Relaxed structures: F-43m ZnSe(111)A on R-3m Bi2Se3(0001)

4 cells of ZnSe(111)A on 4 of Bi2Se3(0001), with [01-1] along [1-210]; the film is strained by +3.9% and +3.9% in the plane and −2.1% along its normal. The learned potential PET-MAD placed the film on the substrate, for up to three pairs of terminations. DFT then relaxed up to 6 Å on each side of the interface, with the rest of the substrate held and the rest of the film rigid, and the same atoms of each slab alone.

The strained slab of F-43m ZnSe(111)A alone (28 Se and 28 Zn atoms), relaxed in r2SCAN+rVV10:
56
Lattice="8.2951 0 0 -4.1476 7.1838 0 0 0 33.6" pbc="T T F"
Zn -0.132 2.325 6.623
Zn 4.307 2.318 6.62
Zn 2.08 6.163 6.626
Se 2.087 3.601 6.713
Se -2.063 3.724 6.677
Se -4.038 7.136 6.678
Se -0.096 7.133 6.676
Zn 0.021 0.005 9.131
Zn 4.152 0.006 9.129
Zn -2.06 3.611 9.129
Zn 2.087 3.602 9.201
Se 2.085 1.206 9.907
Se 6.233 1.207 9.909
Se 0.011 4.799 9.907
Se 4.16 4.798 9.907
Zn 2.087 1.207 12.354
Zn 6.234 1.207 12.354
Zn 0.013 4.798 12.354
Zn 4.161 4.798 12.354
Se 0.013 2.404 13.094
Se 4.161 2.404 13.094
Se -2.06 5.996 13.094
Se 2.087 5.996 13.094
Zn 0.013 2.404 15.544
Zn 4.161 2.404 15.544
Zn -2.061 5.996 15.544
Zn 2.087 5.996 15.544
Se 0.013 0.009 16.284
Se 4.161 0.009 16.284
Se -2.06 3.601 16.284
Se 2.087 3.601 16.284
Zn 0.013 0.009 18.734
Zn 4.161 0.009 18.734
Zn -2.061 3.601 18.734
Zn 2.087 3.601 18.734
Se 2.087 1.206 19.474
Se 6.235 1.206 19.474
Se 0.013 4.798 19.474
Se 4.161 4.798 19.474
Zn 2.087 1.207 21.924
Zn 6.234 1.207 21.924
Zn 0.013 4.798 21.924
Zn 4.161 4.798 21.924
Se 4.162 2.403 22.324
Se 0.014 2.408 22.748
Se -2.057 5.994 22.749
Se 2.083 5.993 22.747
Zn 4.147 2.391 24.615
Zn 0.008 2.251 25.265
Zn -2.191 6.069 25.262
Zn 2.223 6.08 25.262
Se 4.16 0.155 25.918
Se 2.216 3.528 25.911
Se 6.111 3.532 25.909
Se 0.017 0.01 26.183
Zn 4.167 2.415 26.98

The interface (24 Bi, 64 Se and 28 Zn atoms), relaxed in r2SCAN+rVV10:
116
Lattice="8.2951 0 0 -4.1476 7.1838 0 0 0 64" pbc="T T F"
Se 0.008 0.007 7.482
Se 4.156 0.007 7.482
Se -2.066 3.599 7.482
Se 2.082 3.599 7.482
Bi 2.08 1.204 9.021
Bi 6.228 1.204 9.021
Bi 0.006 4.795 9.021
Bi 4.154 4.795 9.021
Se 0.005 2.398 10.957
Se 4.153 2.398 10.957
Se -2.069 5.99 10.957
Se 2.079 5.99 10.957
Bi 0 0 12.877
Bi 4.148 0 12.877
Bi -2.074 3.592 12.877
Bi 2.074 3.592 12.877
Se 2.074 1.197 14.435
Se 6.221 1.197 14.435
Se 0 4.789 14.435
Se 4.148 4.789 14.435
Se 0 2.395 17.182
Se 4.148 2.395 17.182
Se -2.074 5.986 17.182
Se 2.074 5.986 17.182
Bi 0 0 18.741
Bi 4.148 0 18.741
Bi -2.074 3.592 18.741
Bi 2.074 3.592 18.741
Se 2.074 1.197 20.676
Se 6.221 1.197 20.676
Se 0 4.789 20.676
Se 4.148 4.789 20.676
Bi 0 2.395 22.612
Bi 4.148 2.395 22.612
Bi -2.074 5.986 22.612
Bi 2.074 5.986 22.612
Se 0 0 24.17
Se 4.148 0 24.17
Se -2.074 3.592 24.17
Se 2.074 3.592 24.17
Se 2.074 1.197 26.917
Se 6.221 1.197 26.917
Se 0 4.789 26.917
Se 4.148 4.789 26.917
Bi 0 2.395 28.476
Bi 4.148 2.395 28.476
Bi -2.074 5.986 28.476
Bi 2.074 5.986 28.476
Se 4.15 7.023 30.222
Se 0.008 7.179 30.411
Se -2.032 3.709 30.527
Se 2.04 3.722 30.521
Bi 1.566 1.372 32.33
Bi -0.104 5.073 32.284
Bi 6.723 1.38 32.413
Bi 4.114 4.823 32.524
Se -2.164 6.32 33.977
Se 2.154 6.274 33.999
Se 4.123 2.511 34.094
Se -1.276 3.156 34.423
Se 1.355 3.033 34.468
Zn 4.428 2.474 36.537
Zn -1.843 6.021 36.51
Zn 2.309 6.041 36.508
Zn 0.342 2.408 36.673
Se 6.503 1.233 37.29
Se 0.24 4.869 37.296
Se 4.383 4.856 37.258
Se 2.409 1.185 37.352
Zn 6.508 1.219 39.741
Zn 0.284 4.835 39.75
Zn 4.437 4.825 39.73
Zn 2.373 1.215 39.781
Se 0.289 0.031 40.476
Se 4.437 0.031 40.476
Se -1.784 3.623 40.476
Se 2.363 3.623 40.476
Zn 0.289 0.032 42.926
Zn 4.437 0.032 42.926
Zn -1.784 3.624 42.926
Zn 2.363 3.624 42.926
Se 0.289 2.426 43.666
Se 4.437 2.426 43.666
Se -1.784 6.018 43.666
Se 2.363 6.018 43.666
Zn 0.289 2.426 46.116
Zn 4.437 2.426 46.116
Zn -1.784 6.018 46.116
Zn 2.363 6.018 46.116
Se 2.363 1.229 46.856
Se 6.511 1.229 46.856
Se 0.289 4.821 46.856
Se 4.437 4.821 46.856
Zn 2.363 1.229 49.306
Zn 6.511 1.229 49.306
Zn 0.289 4.821 49.306
Zn 4.437 4.821 49.306
Se 0.289 0.031 50.046
Se 4.437 0.031 50.046
Se -1.784 3.623 50.046
Se 2.363 3.623 50.046
Zn 0.29 0.038 52.483
Zn 4.439 0.056 52.506
Zn -1.799 3.619 52.505
Zn 2.384 3.618 52.505
Se 0.292 2.446 53.247
Se 4.44 2.43 53.211
Se -1.77 6.015 53.243
Se 2.352 6.013 53.246
Zn 0.295 1.883 55.622
Zn -2.255 6.299 55.618
Zn 2.845 6.299 55.619
Zn 4.444 2.435 55.67
Se 2.396 1.25 56.569
Se 6.492 1.249 56.573
Se 4.443 4.8 56.573

The strained slab of F-43m ZnSe(111)A alone (28 Se and 28 Zn atoms), relaxed in r2SCAN+rVV10:
56
Lattice="8.2951 0 0 -4.1476 7.1838 0 0 0 35.84" pbc="T T F"
Se 2.417 3.445 7.062
Zn 0.628 2.414 8.556
Zn 4.205 2.414 8.555
Zn 2.417 5.506 8.556
Se 6.56 1.054 9.044
Zn -1.729 5.841 9.453
Se 2.415 1.003 9.584
Se 0.302 4.667 9.591
Se 4.533 4.671 9.584
Zn 6.57 1.05 11.607
Zn 2.421 1.037 12.02
Zn 0.336 4.649 12.025
Zn 4.507 4.649 12.02
Se -1.728 3.446 12.656
Se 2.42 3.446 12.656
Se -3.801 7.037 12.656
Se 0.346 7.037 12.656
Zn -1.728 3.446 15.106
Zn 2.42 3.446 15.106
Zn -3.801 7.038 15.106
Zn 0.346 7.038 15.106
Se 0.346 2.248 15.846
Se 4.494 2.248 15.846
Se -1.728 5.84 15.846
Se 2.42 5.84 15.846
Zn 0.346 2.249 18.296
Zn 4.494 2.249 18.296
Zn -1.728 5.84 18.296
Zn 2.42 5.84 18.296
Se 2.42 1.051 19.036
Se 6.567 1.051 19.036
Se 0.346 4.643 19.036
Se 4.494 4.643 19.036
Zn 2.42 1.051 21.486
Zn 6.567 1.051 21.486
Zn 0.346 4.643 21.486
Zn 4.494 4.643 21.486
Se -1.728 3.446 22.226
Se 2.42 3.446 22.226
Se -3.801 7.037 22.226
Se 0.346 7.037 22.226
Zn -1.742 3.441 24.685
Zn 2.441 3.44 24.685
Zn -3.801 7.044 24.663
Zn 0.348 7.062 24.686
Se 0.349 2.268 25.428
Se 4.497 2.253 25.391
Se -1.714 5.838 25.423
Se 2.409 5.836 25.426
Zn 0.352 1.705 27.802
Zn -2.198 6.121 27.799
Zn 2.901 6.121 27.799
Zn 4.5 2.258 27.851
Se 2.453 1.072 28.749
Se 6.549 1.071 28.753
Se 4.5 4.623 28.753
